Relaxed structures from a DFT study of these cases:
- a single Mo adatom on bare GaN(10-10)
- a 2-atom Mo cluster on bare GaN(10-10)
- a 3-atom Mo cluster on bare GaN(10-10)
- a 4-atom Mo cluster on bare GaN(10-10)
- a 5-atom Mo cluster on bare GaN(10-10)
- a 6-atom Mo cluster on bare GaN(10-10)

They can include metastable forms and reference structures, such as a clean host or a free molecule. Learned potentials proposed many of the starting structures, and made any amorphous part.

A slab (Ga48Mo6N48, net moment 2 μB), relaxed in r2SCAN+rVV10 with the first 48 atoms held:
102
Lattice="10.8451 0 0 -4.9375 9.0948 0 0 0 27.6" pbc="T T F"
N 8.517 0.959 2
N 0.464 2.475 2
N 3.256 3.991 2
N 6.048 5.507 2
N -2.005 7.022 2
N 0.787 8.538 2
Ga 1.319 0.9 2.248
Ga 4.111 2.416 2.248
Ga 6.903 3.932 2.248
Ga -1.15 5.448 2.248
Ga 1.642 6.964 2.248
Ga 4.434 8.479 2.248
Ga 6.825 0.746 2.797
Ga -1.228 2.262 2.797
Ga 1.564 3.778 2.797
Ga 4.356 5.293 2.797
Ga -3.697 6.809 2.797
Ga -0.904 8.325 2.797
N 3.105 0.939 2.882
N 5.898 2.455 2.882
N -2.156 3.97 2.882
N 0.637 5.486 2.882
N 3.429 7.002 2.882
N -4.624 8.518 2.882
N 7.118 0.207 4.729
N -0.935 1.723 4.729
N 1.857 3.238 4.729
N 4.649 4.754 4.729
N -3.404 6.27 4.729
N -0.612 7.786 4.729
Ga -0.011 0.02 4.779
Ga 2.781 1.536 4.779
Ga 5.573 3.052 4.779
Ga -2.48 4.567 4.779
Ga 0.312 6.083 4.779
Ga 3.105 7.599 4.779
N 1.699 0.199 5.649
Ga 8.215 1.514 5.622
N 4.491 1.715 5.649
Ga 0.162 3.03 5.622
N 7.284 3.231 5.649
Ga 2.955 4.546 5.622
N -0.77 4.747 5.649
Ga 5.747 6.062 5.622
N 2.023 6.263 5.649
Ga -2.306 7.578 5.622
N 4.815 7.778 5.649
Ga 0.486 9.093 5.622
Ga 1.381 0.763 7.487
N 8.521 0.966 7.49
Ga 4.191 2.289 7.488
N 0.467 2.48 7.479
Ga 6.968 3.791 7.508
N 3.254 3.992 7.481
Ga -1.091 5.311 7.483
N 6.046 5.515 7.502
Ga 1.727 6.839 7.482
N -2.006 7.027 7.474
Ga 4.507 8.338 7.511
N 0.787 8.541 7.465
N 3.089 0.967 8.35
N 0.633 5.499 8.331
Ga 6.797 0.762 8.371
Ga -1.218 2.293 8.386
N 5.87 2.476 8.425
Ga 1.556 3.797 8.396
N 8.676 3.992 8.399
Ga 4.329 5.302 8.396
Ga -3.687 6.846 8.396
N 3.409 7.016 8.419
Ga -0.918 8.359 8.378
N -4.635 8.548 8.414
Ga 0.328 6.074 10.134
N 7.14 0.178 10.218
Ga 2.788 1.524 10.179
N 1.86 3.232 10.242
N -0.576 7.78 10.172
N -0.89 1.718 10.277
Ga 5.591 3.017 10.328
Ga 8.322 4.515 10.271
N 4.639 4.724 10.283
N -3.369 6.263 10.275
Ga 3.144 7.575 10.307
Ga 5.887 9.065 10.298
Ga 8.158 1.626 10.874
Ga 5.689 6.181 10.898
N -0.775 4.767 11.038
N 1.739 0.175 11.069
N 4.444 1.68 11.123
N 1.985 6.243 11.128
Ga 0.202 3.043 11.248
N 7.284 3.204 11.154
N 4.82 7.766 11.163
Ga 0.543 9.001 11.22
Ga 2.94 4.509 11.267
Ga -2.17 7.48 11.27
Mo 2.036 0.367 13.003
Mo -0.639 5.288 12.961
Mo 1.243 6.431 13.011
Mo 4.032 1.31 13.064
Mo -1.224 7.637 13.822
Mo 0.813 8.743 13.807

A slab (Ga48Mo6N48, net moment 4 μB), relaxed in r2SCAN+rVV10 with the first 48 atoms held:
102
Lattice="10.8451 0 0 -4.9375 9.0948 0 0 0 27.6" pbc="T T F"
N 8.517 0.959 2
N 0.464 2.475 2
N 3.256 3.991 2
N 6.048 5.507 2
N -2.005 7.022 2
N 0.787 8.538 2
Ga 1.319 0.9 2.248
Ga 4.111 2.416 2.248
Ga 6.903 3.932 2.248
Ga -1.15 5.448 2.248
Ga 1.642 6.964 2.248
Ga 4.434 8.479 2.248
Ga 6.825 0.746 2.797
Ga -1.228 2.262 2.797
Ga 1.564 3.778 2.797
Ga 4.356 5.293 2.797
Ga -3.697 6.809 2.797
Ga -0.904 8.325 2.797
N 3.105 0.939 2.882
N 5.898 2.455 2.882
N -2.156 3.97 2.882
N 0.637 5.486 2.882
N 3.429 7.002 2.882
N -4.624 8.518 2.882
N 7.118 0.207 4.729
N -0.935 1.723 4.729
N 1.857 3.238 4.729
N 4.649 4.754 4.729
N -3.404 6.27 4.729
N -0.612 7.786 4.729
Ga -0.011 0.02 4.779
Ga 2.781 1.536 4.779
Ga 5.573 3.052 4.779
Ga -2.48 4.567 4.779
Ga 0.312 6.083 4.779
Ga 3.105 7.599 4.779
N 1.699 0.199 5.649
Ga 8.215 1.514 5.622
N 4.491 1.715 5.649
Ga 0.162 3.03 5.622
N 7.284 3.231 5.649
Ga 2.955 4.546 5.622
N -0.77 4.747 5.649
Ga 5.747 6.062 5.622
N 2.023 6.263 5.649
Ga -2.306 7.578 5.622
N 4.815 7.778 5.649
Ga 0.486 9.093 5.622
Ga 1.405 0.769 7.486
N 8.519 0.968 7.487
Ga 4.186 2.284 7.51
N 0.471 2.476 7.472
Ga 6.963 3.796 7.486
N 3.247 3.995 7.49
Ga -1.069 5.323 7.488
N 6.046 5.508 7.467
Ga 1.724 6.822 7.51
N -2.011 7.023 7.475
Ga 4.498 8.342 7.487
N 0.776 8.534 7.496
N 8.677 3.982 8.35
N 6.205 8.544 8.344
Ga 6.813 0.769 8.356
N 3.091 0.964 8.407
Ga -1.212 2.297 8.38
N 5.896 2.482 8.428
Ga 1.534 3.784 8.409
Ga 4.359 5.324 8.376
N 0.622 5.506 8.402
Ga 7.128 6.835 8.388
N 3.425 7.037 8.424
Ga -0.948 8.333 8.4
Ga 0.001 0.003 10.174
N -0.891 1.734 10.238
Ga -2.471 4.564 10.163
N 4.662 4.734 10.23
N 7.423 6.24 10.186
N 7.134 0.184 10.274
Ga 2.818 1.528 10.29
Ga 5.552 3.02 10.322
N 1.833 3.202 10.277
Ga 0.373 6.073 10.28
Ga 3.129 7.546 10.327
N -0.622 7.747 10.268
Ga 5.33 0.109 10.896
Ga 8.219 1.597 10.921
Ga 2.885 4.647 10.884
N 1.707 0.141 11.029
N -0.787 4.754 11.06
N 4.853 7.827 11.136
N 4.493 1.706 11.164
N 7.312 3.234 11.177
Ga 5.787 5.987 11.24
N 2.042 6.247 11.154
Ga -2.293 7.423 11.295
Ga 0.199 2.953 11.463
Mo 1.36 0.089 12.971
Mo -1.289 4.986 12.959
Mo 7.568 4.064 13.076
Mo 5.415 7.988 13.077
Mo 5.879 5.668 13.818
Mo -2.917 6.809 13.847

A slab (Ga48Mo6N48), relaxed in r2SCAN+rVV10 with the first 48 atoms held:
102
Lattice="10.8451 0 0 -4.9375 9.0948 0 0 0 27.6" pbc="T T F"
N 8.517 0.959 2
N 0.464 2.475 2
N 3.256 3.991 2
N 6.048 5.507 2
N -2.005 7.022 2
N 0.787 8.538 2
Ga 1.319 0.9 2.248
Ga 4.111 2.416 2.248
Ga 6.903 3.932 2.248
Ga -1.15 5.448 2.248
Ga 1.642 6.964 2.248
Ga 4.434 8.479 2.248
Ga 6.825 0.746 2.797
Ga -1.228 2.262 2.797
Ga 1.564 3.778 2.797
Ga 4.356 5.293 2.797
Ga -3.697 6.809 2.797
Ga -0.904 8.325 2.797
N 3.105 0.939 2.882
N 5.898 2.455 2.882
N -2.156 3.97 2.882
N 0.637 5.486 2.882
N 3.429 7.002 2.882
N -4.624 8.518 2.882
N 7.118 0.207 4.729
N -0.935 1.723 4.729
N 1.857 3.238 4.729
N 4.649 4.754 4.729
N -3.404 6.27 4.729
N -0.612 7.786 4.729
Ga -0.011 0.02 4.779
Ga 2.781 1.536 4.779
Ga 5.573 3.052 4.779
Ga -2.48 4.567 4.779
Ga 0.312 6.083 4.779
Ga 3.105 7.599 4.779
N 1.699 0.199 5.649
Ga 8.215 1.514 5.622
N 4.491 1.715 5.649
Ga 0.162 3.03 5.622
N 7.284 3.231 5.649
Ga 2.955 4.546 5.622
N -0.77 4.747 5.649
Ga 5.747 6.062 5.622
N 2.023 6.263 5.649
Ga -2.306 7.578 5.622
N 4.815 7.778 5.649
Ga 0.486 9.093 5.622
N -1.99 7.027 7.443
Ga 1.394 0.771 7.502
N 8.519 0.964 7.489
Ga 4.178 2.278 7.517
N 0.466 2.475 7.479
Ga 6.965 3.787 7.488
N 3.242 3.99 7.495
Ga -1.068 5.312 7.491
N 6.045 5.505 7.465
Ga 1.729 6.819 7.513
Ga 4.5 8.344 7.502
N 0.794 8.538 7.479
Ga -3.705 6.869 8.311
Ga 6.818 0.758 8.366
N 3.076 0.968 8.427
Ga -1.207 2.274 8.4
N 5.894 2.47 8.426
Ga 1.53 3.771 8.426
N 8.68 3.964 8.357
Ga 4.347 5.322 8.364
N 0.628 5.495 8.394
N 3.427 7.038 8.441
Ga -0.933 8.355 8.353
N 6.193 8.561 8.401
N -3.342 6.283 10.072
Ga 8.348 4.548 10.162
N 4.663 4.722 10.228
N -0.571 7.763 10.166
N 7.145 0.177 10.302
Ga 2.78 1.51 10.343
N -0.916 1.724 10.279
Ga 5.543 2.996 10.32
N 1.804 3.201 10.315
Ga 0.383 6.078 10.257
Ga 5.897 9.078 10.287
Ga 3.153 7.543 10.372
Ga 5.332 0.094 10.927
Ga 8.168 1.652 10.906
Ga 2.877 4.645 10.893
Ga 5.847 6.042 11.011
N -0.833 4.831 11.074
N 1.694 0.143 11.158
N 4.481 1.692 11.167
N 7.262 3.255 11.225
N 2.035 6.244 11.161
Ga -2.214 7.459 11.164
N 4.87 7.733 11.25
Ga 0.14 3.001 11.533
Mo -1.502 5.191 12.89
Mo 7.138 4.718 12.953
Mo -3.372 8.743 13.131
Mo 5.747 7.387 13.204
Mo -1.378 7.445 13.781
Mo -3.322 6.354 14.679

A slab (Ga48Mo6N48, net moment 2 μB), relaxed in r2SCAN+rVV10 with the first 48 atoms held:
102
Lattice="10.8451 0 0 -4.9375 9.0948 0 0 0 27.6" pbc="T T F"
N 8.517 0.959 2
N 0.464 2.475 2
N 3.256 3.991 2
N 6.048 5.507 2
N -2.005 7.022 2
N 0.787 8.538 2
Ga 1.319 0.9 2.248
Ga 4.111 2.416 2.248
Ga 6.903 3.932 2.248
Ga -1.15 5.448 2.248
Ga 1.642 6.964 2.248
Ga 4.434 8.479 2.248
Ga 6.825 0.746 2.797
Ga -1.228 2.262 2.797
Ga 1.564 3.778 2.797
Ga 4.356 5.293 2.797
Ga -3.697 6.809 2.797
Ga -0.904 8.325 2.797
N 3.105 0.939 2.882
N 5.898 2.455 2.882
N -2.156 3.97 2.882
N 0.637 5.486 2.882
N 3.429 7.002 2.882
N -4.624 8.518 2.882
N 7.118 0.207 4.729
N -0.935 1.723 4.729
N 1.857 3.238 4.729
N 4.649 4.754 4.729
N -3.404 6.27 4.729
N -0.612 7.786 4.729
Ga -0.011 0.02 4.779
Ga 2.781 1.536 4.779
Ga 5.573 3.052 4.779
Ga -2.48 4.567 4.779
Ga 0.312 6.083 4.779
Ga 3.105 7.599 4.779
N 1.699 0.199 5.649
Ga 8.215 1.514 5.622
N 4.491 1.715 5.649
Ga 0.162 3.03 5.622
N 7.284 3.231 5.649
Ga 2.955 4.546 5.622
N -0.77 4.747 5.649
Ga 5.747 6.062 5.622
N 2.023 6.263 5.649
Ga -2.306 7.578 5.622
N 4.815 7.778 5.649
Ga 0.486 9.093 5.622
N 8.536 0.963 7.442
N 0.775 8.528 7.442
Ga 1.398 0.763 7.521
Ga 4.178 2.279 7.505
N 0.476 2.484 7.486
Ga 6.977 3.802 7.505
N 3.256 3.988 7.48
Ga -1.07 5.298 7.521
N 6.041 5.507 7.489
Ga 1.715 6.821 7.5
N -2.011 7.013 7.479
Ga 4.514 8.339 7.5
Ga 6.798 0.801 8.268
Ga -0.918 8.355 8.348
N 3.099 0.974 8.433
Ga 9.601 2.287 8.353
N 5.871 2.505 8.414
Ga 1.579 3.801 8.405
N 8.66 3.992 8.435
Ga 4.338 5.286 8.392
N 0.641 5.505 8.421
Ga 7.138 6.82 8.367
N 3.432 6.999 8.397
N 6.204 8.524 8.429
N 7.136 0.183 10.002
N -0.902 1.697 10.197
Ga 3.106 7.58 10.229
N -0.615 7.731 10.175
Ga 0.044 0.013 10.325
Ga 5.596 3.016 10.323
N 1.907 3.244 10.291
N 4.641 4.744 10.285
Ga 0.305 6.02 10.314
N 7.439 6.233 10.299
Ga 2.813 1.509 10.362
Ga 8.381 4.498 10.366
Ga 0.109 3.142 10.89
Ga 5.655 6.192 10.938
Ga -2.348 7.706 10.916
Ga 8.207 1.424 11.011
Ga 0.558 9.034 10.985
N 1.718 0.191 11.163
N 4.538 1.666 11.217
N -0.767 4.718 11.155
N 1.988 6.331 11.243
N 7.289 3.175 11.251
Ga 2.935 4.592 11.341
N 4.788 7.82 11.268
Mo 1.762 7.684 12.866
Mo 3.677 8.822 12.949
Mo 5.259 1.253 13.172
Mo 7.221 2.277 13.212
Mo 0.362 8.428 14.748
Mo 7.247 0.415 14.975

A slab (Ga48Mo6N48, net moment 2 μB), relaxed in r2SCAN+rVV10 with the first 48 atoms held:
102
Lattice="10.8451 0 0 -4.9375 9.0948 0 0 0 27.6" pbc="T T F"
N 8.517 0.959 2
N 0.464 2.475 2
N 3.256 3.991 2
N 6.048 5.507 2
N -2.005 7.022 2
N 0.787 8.538 2
Ga 1.319 0.9 2.248
Ga 4.111 2.416 2.248
Ga 6.903 3.932 2.248
Ga -1.15 5.448 2.248
Ga 1.642 6.964 2.248
Ga 4.434 8.479 2.248
Ga 6.825 0.746 2.797
Ga -1.228 2.262 2.797
Ga 1.564 3.778 2.797
Ga 4.356 5.293 2.797
Ga -3.697 6.809 2.797
Ga -0.904 8.325 2.797
N 3.105 0.939 2.882
N 5.898 2.455 2.882
N -2.156 3.97 2.882
N 0.637 5.486 2.882
N 3.429 7.002 2.882
N -4.624 8.518 2.882
N 7.118 0.207 4.729
N -0.935 1.723 4.729
N 1.857 3.238 4.729
N 4.649 4.754 4.729
N -3.404 6.27 4.729
N -0.612 7.786 4.729
Ga -0.011 0.02 4.779
Ga 2.781 1.536 4.779
Ga 5.573 3.052 4.779
Ga -2.48 4.567 4.779
Ga 0.312 6.083 4.779
Ga 3.105 7.599 4.779
N 1.699 0.199 5.649
Ga 8.215 1.514 5.622
N 4.491 1.715 5.649
Ga 0.162 3.03 5.622
N 7.284 3.231 5.649
Ga 2.955 4.546 5.622
N -0.77 4.747 5.649
Ga 5.747 6.062 5.622
N 2.023 6.263 5.649
Ga -2.306 7.578 5.622
N 4.815 7.778 5.649
Ga 0.486 9.093 5.622
Ga 1.371 0.758 7.485
N 8.514 0.965 7.519
Ga 4.204 2.289 7.484
N 0.453 2.472 7.469
Ga 6.952 3.782 7.511
N 3.267 3.995 7.472
Ga -1.1 5.31 7.478
N 6.05 5.522 7.507
Ga 1.739 6.84 7.484
N -2.02 7.017 7.46
Ga 4.523 8.346 7.536
N 0.806 8.541 7.462
N 3.098 0.949 8.299
Ga 1.553 3.797 8.335
N 0.631 5.492 8.321
Ga -0.912 8.343 8.334
Ga 6.789 0.753 8.422
Ga -1.22 2.295 8.403
N 5.864 2.467 8.45
N 8.665 3.989 8.387
Ga 4.338 5.303 8.401
Ga -3.689 6.866 8.413
N 3.417 7.022 8.43
N -4.625 8.577 8.476
Ga 2.852 1.447 10.12
N 1.924 3.189 10.138
Ga 0.323 6.116 10.111
N -0.603 7.77 10.107
Ga 8.248 4.519 10.226
N 7.11 0.176 10.315
N -0.854 1.786 10.337
N 4.679 4.71 10.277
N -3.371 6.287 10.295
Ga 3.156 7.6 10.319
Ga 0.08 0.009 10.431
Ga 5.556 2.951 10.394
Ga 8.164 1.629 10.915
Ga 5.687 6.194 10.904
N -0.828 4.725 10.974
N 2.018 6.211 11.057
N 1.835 0.23 11.226
N 4.421 1.616 11.199
N 7.274 3.203 11.158
Ga 2.997 4.479 11.195
N 4.836 7.787 11.176
Mo 0.322 3.169 11.329
Ga -2.172 7.559 11.316
Ga 0.436 8.966 11.305
Ga 3.034 0.97 12.798
Mo -0.838 5.433 12.871
Mo 1.425 5.912 12.958
Mo -0.429 7.691 13.488
Mo 2.564 3.62 13.613
Mo 0.403 3.219 13.751

A slab (Ga48Mo6N48, net moment 1 μB), relaxed in PBEsol with the first 48 atoms held:
102
Lattice="10.8451 0 0 -4.9375 9.0948 0 0 0 27.6" pbc="T T F"
N 8.517 0.959 2
N 0.464 2.475 2
N 3.256 3.991 2
N 6.048 5.507 2
N -2.005 7.022 2
N 0.787 8.538 2
Ga 1.319 0.9 2.248
Ga 4.111 2.416 2.248
Ga 6.903 3.932 2.248
Ga -1.15 5.448 2.248
Ga 1.642 6.964 2.248
Ga 4.434 8.479 2.248
Ga 6.825 0.746 2.797
Ga -1.228 2.262 2.797
Ga 1.564 3.778 2.797
Ga 4.356 5.293 2.797
Ga -3.697 6.809 2.797
Ga -0.904 8.325 2.797
N 3.105 0.939 2.882
N 5.898 2.455 2.882
N -2.156 3.97 2.882
N 0.637 5.486 2.882
N 3.429 7.002 2.882
N -4.624 8.518 2.882
N 7.118 0.207 4.729
N -0.935 1.723 4.729
N 1.857 3.238 4.729
N 4.649 4.754 4.729
N -3.404 6.27 4.729
N -0.612 7.786 4.729
Ga -0.011 0.02 4.779
Ga 2.781 1.536 4.779
Ga 5.573 3.052 4.779
Ga -2.48 4.567 4.779
Ga 0.312 6.083 4.779
Ga 3.105 7.599 4.779
N 1.699 0.199 5.649
Ga 8.215 1.514 5.622
N 4.491 1.715 5.649
Ga 0.162 3.03 5.622
N 7.284 3.231 5.649
Ga 2.955 4.546 5.622
N -0.77 4.747 5.649
Ga 5.747 6.062 5.622
N 2.023 6.263 5.649
Ga -2.306 7.578 5.622
N 4.815 7.778 5.649
Ga 0.486 9.093 5.622
Ga 1.379 0.763 7.49
N 8.521 0.963 7.492
Ga 4.19 2.29 7.49
N 0.467 2.482 7.485
Ga 6.968 3.794 7.512
N 3.257 3.995 7.483
Ga -1.091 5.311 7.487
N 6.044 5.516 7.511
Ga 1.726 6.839 7.487
N -2.008 7.026 7.478
Ga 4.51 8.334 7.517
N 0.785 8.542 7.47
N 0.63 5.5 8.34
Ga 6.798 0.763 8.376
N 3.087 0.969 8.353
Ga -1.221 2.289 8.389
N 5.871 2.479 8.43
Ga 1.563 3.802 8.401
N -2.167 3.991 8.41
Ga 4.326 5.299 8.418
Ga -3.686 6.844 8.411
N 3.408 7.016 8.428
Ga -0.922 8.36 8.383
N -4.633 8.548 8.425
N 7.142 0.174 10.223
Ga 2.777 1.524 10.185
N 1.875 3.244 10.249
Ga 0.331 6.07 10.15
N -0.586 7.777 10.181
N -0.893 1.709 10.29
Ga 5.594 3.028 10.33
Ga 8.326 4.512 10.287
N 4.624 4.722 10.313
N -3.362 6.259 10.296
Ga 3.15 7.569 10.318
Ga 5.899 9.058 10.319
Ga 8.15 1.626 10.887
Ga 5.688 6.178 10.909
N 1.75 0.167 11.089
N 4.448 1.677 11.107
N -0.766 4.747 11.073
N 1.978 6.258 11.148
Ga 0.204 3.052 11.191
N 7.282 3.207 11.175
N 4.823 7.766 11.184
Ga 0.54 8.994 11.207
Ga -2.17 7.487 11.296
Ga 2.934 4.499 11.371
Mo -0.683 5.464 12.942
Mo 2.138 0.361 13.02
Mo 4.102 1.354 13.041
Mo 1.239 6.492 13.013
Mo 0.896 8.822 13.784
Mo -1.168 7.76 13.881

A slab (Ga48Mo6N48, net moment 1 μB), relaxed in rev-vdW-DF2 with the first 48 atoms held:
102
Lattice="10.8451 0 0 -4.9375 9.0948 0 0 0 27.6" pbc="T T F"
N 8.517 0.959 2
N 0.464 2.475 2
N 3.256 3.991 2
N 6.048 5.507 2
N -2.005 7.022 2
N 0.787 8.538 2
Ga 1.319 0.9 2.248
Ga 4.111 2.416 2.248
Ga 6.903 3.932 2.248
Ga -1.15 5.448 2.248
Ga 1.642 6.964 2.248
Ga 4.434 8.479 2.248
Ga 6.825 0.746 2.797
Ga -1.228 2.262 2.797
Ga 1.564 3.778 2.797
Ga 4.356 5.293 2.797
Ga -3.697 6.809 2.797
Ga -0.904 8.325 2.797
N 3.105 0.939 2.882
N 5.898 2.455 2.882
N -2.156 3.97 2.882
N 0.637 5.486 2.882
N 3.429 7.002 2.882
N -4.624 8.518 2.882
N 7.118 0.207 4.729
N -0.935 1.723 4.729
N 1.857 3.238 4.729
N 4.649 4.754 4.729
N -3.404 6.27 4.729
N -0.612 7.786 4.729
Ga -0.011 0.02 4.779
Ga 2.781 1.536 4.779
Ga 5.573 3.052 4.779
Ga -2.48 4.567 4.779
Ga 0.312 6.083 4.779
Ga 3.105 7.599 4.779
N 1.699 0.199 5.649
Ga 8.215 1.514 5.622
N 4.491 1.715 5.649
Ga 0.162 3.03 5.622
N 7.284 3.231 5.649
Ga 2.955 4.546 5.622
N -0.77 4.747 5.649
Ga 5.747 6.062 5.622
N 2.023 6.263 5.649
Ga -2.306 7.578 5.622
N 4.815 7.778 5.649
Ga 0.486 9.093 5.622
Ga 1.371 0.76 7.492
N 8.522 0.966 7.508
Ga 4.197 2.295 7.494
N 0.467 2.487 7.5
Ga 6.981 3.797 7.529
N 3.248 3.996 7.502
Ga -1.084 5.307 7.513
N 6.043 5.516 7.524
Ga 1.727 6.832 7.513
N -2.006 7.024 7.492
Ga 4.5 8.328 7.534
N 0.786 8.539 7.486
N 3.093 0.956 8.338
Ga 6.806 0.753 8.412
Ga -1.213 2.29 8.436
N 5.881 2.478 8.449
N 0.628 5.507 8.405
Ga -3.681 6.833 8.444
Ga -0.913 8.341 8.422
N -4.636 8.54 8.445
Ga 1.555 3.802 8.464
N -2.161 3.999 8.462
Ga 4.324 5.295 8.454
N 3.4 7.016 8.482
Ga 2.763 1.562 10.132
N -0.58 7.758 10.245
N 7.133 0.165 10.286
N -0.9 1.717 10.325
Ga 5.618 3.051 10.341
N 1.851 3.256 10.314
N 4.63 4.73 10.345
Ga 0.36 6.023 10.251
N -3.348 6.263 10.349
Ga 5.856 9.058 10.326
Ga 8.363 4.506 10.364
Ga 3.139 7.542 10.402
Ga 8.159 1.616 10.965
Ga 5.7 6.168 10.985
N 1.754 0.181 11.056
N 4.438 1.669 11.062
N -0.747 4.736 11.239
N 7.281 3.208 11.252
N 1.982 6.25 11.333
N 4.827 7.766 11.262
Ga 0.516 9.016 11.261
Ga -2.172 7.499 11.378
Ga 0.254 2.923 11.47
Ga 3.009 4.38 11.556
Mo 1.959 0.611 12.919
Mo 3.968 1.616 12.97
Mo -0.772 5.609 13.03
Mo 1.129 6.686 13.115
Mo 0.742 9.042 13.891
Mo -1.288 7.976 14.026

A slab (Ga48Mo6N48), relaxed in PBEsol with the first 48 atoms held:
102
Lattice="10.8451 0 0 -4.9375 9.0948 0 0 0 27.6" pbc="T T F"
N 8.517 0.959 2
N 0.464 2.475 2
N 3.256 3.991 2
N 6.048 5.507 2
N -2.005 7.022 2
N 0.787 8.538 2
Ga 1.319 0.9 2.248
Ga 4.111 2.416 2.248
Ga 6.903 3.932 2.248
Ga -1.15 5.448 2.248
Ga 1.642 6.964 2.248
Ga 4.434 8.479 2.248
Ga 6.825 0.746 2.797
Ga -1.228 2.262 2.797
Ga 1.564 3.778 2.797
Ga 4.356 5.293 2.797
Ga -3.697 6.809 2.797
Ga -0.904 8.325 2.797
N 3.105 0.939 2.882
N 5.898 2.455 2.882
N -2.156 3.97 2.882
N 0.637 5.486 2.882
N 3.429 7.002 2.882
N -4.624 8.518 2.882
N 7.118 0.207 4.729
N -0.935 1.723 4.729
N 1.857 3.238 4.729
N 4.649 4.754 4.729
N -3.404 6.27 4.729
N -0.612 7.786 4.729
Ga -0.011 0.02 4.779
Ga 2.781 1.536 4.779
Ga 5.573 3.052 4.779
Ga -2.48 4.567 4.779
Ga 0.312 6.083 4.779
Ga 3.105 7.599 4.779
N 1.699 0.199 5.649
Ga 8.215 1.514 5.622
N 4.491 1.715 5.649
Ga 0.162 3.03 5.622
N 7.284 3.231 5.649
Ga 2.955 4.546 5.622
N -0.77 4.747 5.649
Ga 5.747 6.062 5.622
N 2.023 6.263 5.649
Ga -2.306 7.578 5.622
N 4.815 7.778 5.649
Ga 0.486 9.093 5.622
N -1.987 7.028 7.442
Ga 1.393 0.772 7.504
N 8.514 0.964 7.494
Ga 4.183 2.278 7.522
N 0.462 2.475 7.484
Ga 6.967 3.786 7.495
N 3.242 3.989 7.496
Ga -1.069 5.311 7.497
N 6.044 5.505 7.465
Ga 1.729 6.82 7.518
Ga 4.498 8.345 7.505
N 0.795 8.539 7.484
Ga -3.703 6.87 8.306
Ga 6.816 0.755 8.387
N 3.077 0.968 8.431
Ga -1.213 2.272 8.409
N 5.897 2.473 8.443
Ga 1.531 3.771 8.429
N 8.679 3.965 8.376
Ga 4.347 5.322 8.368
N 0.627 5.495 8.403
Ga -0.93 8.353 8.362
N 6.191 8.561 8.409
N 3.427 7.04 8.453
N -3.338 6.283 10.066
Ga 8.351 4.544 10.193
N 4.664 4.72 10.232
N -0.579 7.758 10.177
N 7.135 0.174 10.326
Ga 2.794 1.514 10.341
N -0.924 1.721 10.291
Ga 5.548 2.994 10.341
N 1.806 3.198 10.319
Ga 0.386 6.077 10.27
Ga 5.891 9.076 10.296
Ga 3.153 7.545 10.389
Ga 8.159 1.651 10.935
Ga 2.876 4.647 10.893
Ga 5.318 0.081 10.977
Ga 5.854 6.035 11.007
N -0.821 4.826 11.109
N 1.687 0.167 11.172
N 4.48 1.696 11.189
N 2.036 6.245 11.182
Ga -2.218 7.436 11.181
N 7.261 3.264 11.284
N 4.873 7.736 11.289
Ga 0.152 2.976 11.538
Mo 7.123 4.757 12.937
Mo -1.514 5.233 12.894
Mo -3.343 8.764 13.107
Mo 5.803 7.39 13.183
Mo -1.355 7.476 13.767
Mo -3.298 6.414 14.67

A slab (Ga48Mo6N48), relaxed in rev-vdW-DF2 with the first 48 atoms held:
102
Lattice="10.8451 0 0 -4.9375 9.0948 0 0 0 27.6" pbc="T T F"
N 8.517 0.959 2
N 0.464 2.475 2
N 3.256 3.991 2
N 6.048 5.507 2
N -2.005 7.022 2
N 0.787 8.538 2
Ga 1.319 0.9 2.248
Ga 4.111 2.416 2.248
Ga 6.903 3.932 2.248
Ga -1.15 5.448 2.248
Ga 1.642 6.964 2.248
Ga 4.434 8.479 2.248
Ga 6.825 0.746 2.797
Ga -1.228 2.262 2.797
Ga 1.564 3.778 2.797
Ga 4.356 5.293 2.797
Ga -3.697 6.809 2.797
Ga -0.904 8.325 2.797
N 3.105 0.939 2.882
N 5.898 2.455 2.882
N -2.156 3.97 2.882
N 0.637 5.486 2.882
N 3.429 7.002 2.882
N -4.624 8.518 2.882
N 7.118 0.207 4.729
N -0.935 1.723 4.729
N 1.857 3.238 4.729
N 4.649 4.754 4.729
N -3.404 6.27 4.729
N -0.612 7.786 4.729
Ga -0.011 0.02 4.779
Ga 2.781 1.536 4.779
Ga 5.573 3.052 4.779
Ga -2.48 4.567 4.779
Ga 0.312 6.083 4.779
Ga 3.105 7.599 4.779
N 1.699 0.199 5.649
Ga 8.215 1.514 5.622
N 4.491 1.715 5.649
Ga 0.162 3.03 5.622
N 7.284 3.231 5.649
Ga 2.955 4.546 5.622
N -0.77 4.747 5.649
Ga 5.747 6.062 5.622
N 2.023 6.263 5.649
Ga -2.306 7.578 5.622
N 4.815 7.778 5.649
Ga 0.486 9.093 5.622
Ga 1.396 0.769 7.522
N 8.514 0.965 7.51
Ga 4.185 2.276 7.54
N 0.462 2.476 7.498
Ga 6.968 3.782 7.513
N 3.241 3.991 7.511
Ga -1.067 5.309 7.513
N 6.044 5.506 7.481
Ga 1.73 6.817 7.537
N -1.988 7.029 7.459
Ga 4.498 8.341 7.523
N 0.794 8.54 7.499
Ga -3.7 6.863 8.345
Ga 6.818 0.752 8.422
Ga -1.21 2.268 8.445
N 8.68 3.965 8.409
Ga 4.348 5.319 8.402
N 0.626 5.495 8.442
Ga -0.926 8.349 8.398
N 6.192 8.559 8.441
N 3.079 0.968 8.466
N 5.897 2.473 8.48
Ga 1.534 3.767 8.464
N 3.425 7.041 8.492
N -3.339 6.283 10.12
Ga 8.358 4.537 10.236
N -0.579 7.762 10.226
N -0.921 1.725 10.339
N 4.665 4.724 10.278
Ga 0.384 6.07 10.323
Ga 5.89 9.075 10.336
N 7.131 0.177 10.375
Ga 2.797 1.514 10.387
Ga 5.551 2.992 10.394
N 1.806 3.2 10.364
Ga 3.149 7.544 10.444
Ga 8.167 1.643 11.022
Ga 2.881 4.64 10.978
Ga 5.32 0.074 11.073
Ga 5.854 6.033 11.081
N 1.684 0.168 11.232
N -0.834 4.836 11.19
Ga -2.215 7.44 11.246
N 4.476 1.704 11.266
N 2.031 6.247 11.261
N 7.264 3.272 11.355
N 4.869 7.745 11.357
Ga 0.173 2.952 11.647
Mo 7.115 4.759 13.038
Mo -1.516 5.243 12.985
Mo -3.354 8.791 13.184
Mo 5.785 7.404 13.272
Mo -1.351 7.508 13.863
Mo -3.301 6.441 14.783
